Relaxed surfaces of Au2Mn3MgTe12 (P21)

Miller indices refer to the conventional cell with roughly a = 7.0 Å, b = 20.8 Å, c = 7.0 Å, beta = 90.1°. A slab's termination, or an adsorbate's site, needn't be the most stable one. Unless it was free, the lattice is the bulk crystal's, which may come from another functional.

A (010) slab (4 Au, 2 Mg, 6 Mn and 24 Te atoms, net moment 0.5 μB), relaxed in r2SCAN with the first 23 atoms held:
36
Lattice="6.9736 0 0 0.0068 7.0076 0 0 0 33.2591" pbc="T T F"
Te 4.401 0.816 10.695
Te 2.56 4.278 10.651
Mn 5.22 3.484 11.443
Mn 1.741 6.983 11.418
Te 6.048 6.155 12.197
Te 0.926 2.672 12.251
Te 4.41 2.707 14.066
Te 2.495 6.147 14.063
Mn 1.737 3.466 14.893
Mg 5.229 6.971 14.923
Te 0.981 0.814 15.681
Te 6.066 4.223 15.722
Te 2.513 4.283 17.538
Te 4.388 0.782 17.642
Au 5.219 3.493 18.358
Au 1.718 7.003 18.386
Te 0.966 2.735 19.182
Te 6.041 6.216 19.165
Te 4.42 2.73 21.028
Te 2.579 6.192 21.072
Mn 5.239 0.024 21.795
Mn 1.761 3.524 21.82
Te 0.932 0.853 22.575
Te 4.356 2.39 7.098
Te 2.591 5.899 7.122
Au 1.894 3.226 8.07
Au 5.047 6.744 8.082
Te 0.872 0.614 8.501
Te 6.063 4.118 8.487
Te 6.092 4.346 22.55
Te 4.498 0.735 24.621
Te 2.577 4.18 24.592
Mn 5.422 3.469 25.095
Mg 1.621 6.948 25.157
Te 0.947 2.603 26.212
Te 6.023 6.019 26.201

A (010) slab (4 Au, 2 Mg, 6 Mn and 24 Te atoms, net moment 0.6 μB), relaxed in r2SCAN with the first 18 atoms held:
36
Lattice="6.9736 0 0 0.0068 7.0076 0 0 0 33.2591" pbc="T T F"
Te 0.947 2.603 5.797
Te 6.023 6.019 5.808
Mn 5.422 3.469 6.914
Mg 1.621 6.948 6.852
Te 4.498 0.735 7.388
Te 2.577 4.18 7.417
Te 0.932 0.853 9.434
Te 6.092 4.346 9.459
Mn 5.239 0.024 10.214
Mn 1.761 3.524 10.189
Te 2.579 6.192 10.937
Te 4.42 2.73 10.981
Te 0.966 2.735 12.827
Te 6.041 6.216 12.844
Au 1.718 7.003 13.623
Au 5.219 3.493 13.651
Te 4.388 0.782 14.367
Te 2.513 4.283 14.472
Te 0.984 0.809 16.304
Te 6.053 4.215 16.273
Mn 1.74 3.459 17.114
Mg 5.214 6.967 17.091
Te 2.471 6.146 17.948
Te 4.421 2.709 17.95
Te 0.925 2.677 19.751
Te 6.046 6.164 19.804
Mn 1.688 0.013 20.666
Mn 5.261 3.524 20.659
Te 4.382 0.837 21.255
Te 2.559 4.332 21.272
Te 0.865 0.664 23.486
Te 6.066 4.164 23.507
Au 1.905 3.288 23.879
Au 5.03 6.801 23.872
Te 4.343 2.435 24.878
Te 2.591 5.94 24.853

A (010) slab with H added as an adsorbate (4 Au, 1 H, 2 Mg, 6 Mn and 24 Te atoms, net moment 0.3 μB), relaxed in r2SCAN with the first 18 atoms held:
37
Lattice="6.9736 0 0 0.0068 7.0076 0 0 0 33.2591" pbc="T T F"
Te 4.356 2.39 5.848
Te 2.591 5.899 5.872
Au 1.894 3.226 6.82
Au 5.047 6.744 6.832
Te 6.063 4.118 7.237
Te 0.872 0.614 7.251
Te 4.401 0.816 9.445
Te 2.56 4.278 9.401
Mn 5.22 3.484 10.193
Mn 1.741 6.983 10.168
Te 6.048 6.155 10.947
Te 0.926 2.672 11.001
Te 4.41 2.707 12.816
Te 2.495 6.147 12.813
Mn 1.737 3.466 13.643
Mg 5.229 6.971 13.673
Te 0.981 0.814 14.431
Te 6.066 4.223 14.472
Te 2.533 4.275 16.286
Te 4.392 0.786 16.397
Au 5.256 3.49 17.115
Au 1.706 6.991 17.109
Te 0.985 2.729 17.941
Te 6.036 6.206 17.918
Te 4.418 2.7 19.79
Te 2.581 6.159 19.802
Mn 5.197 0.009 20.6
Mn 1.807 3.525 20.623
Te 0.906 0.846 21.234
Te 6.064 4.301 21.385
Te 4.502 0.789 23.32
Te 2.603 4.216 23.323
Mg 1.595 0.01 23.847
Mn 5.382 3.476 23.926
Te 0.934 2.671 24.921
Te 6.015 6.059 24.889
H 4.922 3.084 25.395

A (010) slab with CO added as an adsorbate (4 Au, 1 C, 2 Mg, 6 Mn, 1 O and 24 Te atoms, net moment 3.2 μB), relaxed in r2SCAN with the first 18 atoms held:
38
Lattice="6.9736 0 0 0.0068 7.0076 0 0 0 33.2591" pbc="T T F"
Te 4.356 2.39 5.848
Te 2.591 5.899 5.872
Au 1.894 3.226 6.82
Au 5.047 6.744 6.832
Te 6.063 4.118 7.237
Te 0.872 0.614 7.251
Te 4.401 0.816 9.445
Te 2.56 4.278 9.401
Mn 5.22 3.484 10.193
Mn 1.741 6.983 10.168
Te 6.048 6.155 10.947
Te 0.926 2.672 11.001
Te 4.41 2.707 12.816
Te 2.495 6.147 12.813
Mn 1.737 3.466 13.643
Mg 5.229 6.971 13.673
Te 0.981 0.814 14.431
Te 6.066 4.223 14.472
Te 2.535 4.283 16.272
Te 4.396 0.794 16.392
Au 5.255 3.511 17.119
Au 1.715 7.005 17.103
Te 0.983 2.753 17.936
Te 6.043 6.22 17.914
Te 4.419 2.735 19.771
Te 2.582 6.18 19.787
Mn 5.202 0.024 20.577
Mn 1.789 3.56 20.609
Te 0.903 0.882 21.195
Te 6.011 4.296 21.473
Te 4.51 0.923 23.264
Te 2.7 4.25 23.293
Mg 1.566 0.06 23.8
Mn 5.274 3.482 23.958
Te 0.744 2.811 24.791
Te 5.962 6.007 24.786
C 4.777 3.055 25.614
O 4.43 2.792 26.683
